Relaxed surfaces of CaCu3 (R-3m)

Miller indices refer to the conventional cell with roughly a = 5.2 Å, c = 25.3 Å. A slab's termination, or an adsorbate's site, needn't be the most stable one. Unless it was free, the lattice is the bulk crystal's, which may come from another functional.

A (0001) slab with O added as an adsorbate (6 Ca, 18 Cu and 1 O atoms), relaxed in RPBE with the first 15 atoms held:
25
Lattice="5.2823 0 0 0 9.1492 0 0 0 23.5291" pbc="T T F"
Cu 0 0.013 6.538
Ca 2.641 1.585 6.791
Ca 0 6.073 6.835
Cu 0 1.577 8.469
Cu 1.327 3.843 8.497
Cu 3.955 3.843 8.497
Cu 2.641 6.074 8.487
Cu 1.339 8.374 8.473
Cu 3.943 8.374 8.473
Ca 2.641 1.525 10.515
Cu 0 3.051 10.515
Cu 2.641 4.58 10.539
Ca 0 6.099 10.515
Cu 2.641 7.619 10.49
Cu 0 9.148 10.514
Cu 3.978 8.36 12.431
Cu 5.152 1.524 12.535
Cu 2.783 6.092 12.477
Cu 1.318 8.362 12.521
Cu 1.33 3.85 12.594
Cu 3.947 3.85 12.573
Ca 0.355 6.415 14.429
Ca 2.334 1.014 14.533
Cu 5.216 3.03 14.497
O 1.493 8.2 14.608

A (0001) slab with O added as an adsorbate (6 Ca, 18 Cu and 1 O atoms), relaxed in RPBE with the first 15 atoms held:
25
Lattice="5.2823 0 0 0 9.1492 0 0 0 23.5291" pbc="T T F"
Cu 0 0.013 6.538
Ca 2.641 1.585 6.791
Ca 0 6.073 6.835
Cu 0 1.577 8.469
Cu 1.327 3.843 8.497
Cu 3.955 3.843 8.497
Cu 2.641 6.074 8.487
Cu 1.339 8.374 8.473
Cu 3.943 8.374 8.473
Ca 2.641 1.525 10.515
Cu 0 3.051 10.515
Cu 2.641 4.58 10.539
Ca 0 6.099 10.515
Cu 2.641 7.619 10.49
Cu 0 9.148 10.514
Cu 1.339 3.799 12.498
Cu 3.943 3.799 12.499
Cu 2.642 6.124 12.516
Cu 1.341 8.39 12.54
Cu 3.942 8.39 12.54
Cu 5.282 1.481 12.62
Ca 2.641 1.609 14.277
Cu 0.001 3.11 14.498
Ca 0.002 6.126 14.55
O 0.012 4.427 15.714

A (0001) slab with CO added as an adsorbate (1 C, 6 Ca, 18 Cu and 1 O atoms), relaxed in RPBE with the first 15 atoms held:
26
Lattice="5.2823 0 0 0 9.1492 0 0 0 23.5291" pbc="T T F"
Cu 0 0.013 6.538
Ca 2.641 1.585 6.791
Ca 0 6.073 6.835
Cu 0 1.577 8.469
Cu 1.327 3.843 8.497
Cu 3.955 3.843 8.497
Cu 2.641 6.074 8.487
Cu 1.339 8.374 8.473
Cu 3.943 8.374 8.473
Ca 2.641 1.525 10.515
Cu 0 3.051 10.515
Cu 2.641 4.58 10.539
Ca 0 6.099 10.515
Cu 2.641 7.619 10.49
Cu 0 9.148 10.514
Cu 1.296 8.411 12.416
Cu 5.269 1.519 12.562
Cu 1.342 3.803 12.594
Cu 3.955 3.822 12.579
Cu 2.693 6.053 12.62
Cu 4.004 8.4 12.605
C 2.602 7.656 13.794
Ca 0.33 6.391 14.392
Ca 2.532 1.089 14.469
Cu 5.253 3.016 14.52
O 2.145 7.868 15.045

A (0001) slab with CO added as an adsorbate (1 C, 6 Ca, 18 Cu and 1 O atoms), relaxed in RPBE with the first 15 atoms held:
26
Lattice="5.2823 0 0 0 9.1492 0 0 0 23.5291" pbc="T T F"
Cu 0 0.013 6.538
Ca 2.641 1.585 6.791
Ca 0 6.073 6.835
Cu 0 1.577 8.469
Cu 1.327 3.843 8.497
Cu 3.955 3.843 8.497
Cu 2.641 6.074 8.487
Cu 1.339 8.374 8.473
Cu 3.943 8.374 8.473
Ca 2.641 1.525 10.515
Cu 0 3.051 10.515
Cu 2.641 4.58 10.539
Ca 0 6.099 10.515
Cu 2.641 7.619 10.49
Cu 0 9.148 10.514
Cu 1.282 8.395 12.507
Cu 4 8.395 12.507
Cu 0 1.512 12.563
Cu 1.337 3.82 12.586
Cu 3.945 3.82 12.586
Cu 2.641 6.069 12.647
C 2.641 7.688 13.821
Ca 0 6.245 14.289
Ca 2.641 1.161 14.448
Cu 0 3.02 14.514
O 2.641 7.96 15.105

A (0001) slab with CO added as an adsorbate (1 C, 6 Ca, 18 Cu and 1 O atoms), relaxed in RPBE with the first 15 atoms held:
26
Lattice="5.2823 0 0 0 9.1492 0 0 0 23.5291" pbc="T T F"
Cu 0 0.013 6.538
Ca 2.641 1.585 6.791
Ca 0 6.073 6.835
Cu 0 1.577 8.469
Cu 1.327 3.843 8.497
Cu 3.955 3.843 8.497
Cu 2.641 6.074 8.487
Cu 1.339 8.374 8.473
Cu 3.943 8.374 8.473
Ca 2.641 1.525 10.515
Cu 0 3.051 10.515
Cu 2.641 4.58 10.539
Ca 0 6.099 10.515
Cu 2.641 7.619 10.49
Cu 0 9.148 10.514
Cu 2.641 6.126 12.546
Cu 1.323 8.367 12.528
Cu 3.959 8.367 12.528
Cu 0 1.495 12.583
Cu 1.338 3.833 12.573
Cu 3.944 3.833 12.573
Ca 2.641 1.46 14.237
Ca 0 6.125 14.202
Cu 0 3.063 14.523
C 0 3.194 16.345
O 0 3.234 17.517

A (0001) slab (6 Ca and 18 Cu atoms), relaxed in RPBE with the first 15 atoms held:
24
Lattice="5.2823 0 0 0 9.1492 0 0 0 23.5291" pbc="T T F"
Cu 0 0.013 6.538
Ca 2.641 1.585 6.791
Ca 0 6.073 6.835
Cu 0 1.577 8.469
Cu 1.327 3.843 8.497
Cu 3.955 3.843 8.497
Cu 2.641 6.074 8.487
Cu 1.339 8.374 8.473
Cu 3.943 8.374 8.473
Ca 2.641 1.525 10.515
Cu 0 3.051 10.515
Cu 2.641 4.58 10.539
Ca 0 6.099 10.515
Cu 2.641 7.619 10.49
Cu 0 9.148 10.514
Cu 2.634 6.127 12.543
Cu 1.322 8.357 12.534
Cu 3.954 8.359 12.533
Cu 5.279 1.481 12.552
Cu 1.337 3.829 12.559
Cu 3.937 3.826 12.558
Ca 2.637 1.477 14.234
Ca 5.268 6.118 14.197
Cu 5.279 3.042 14.494
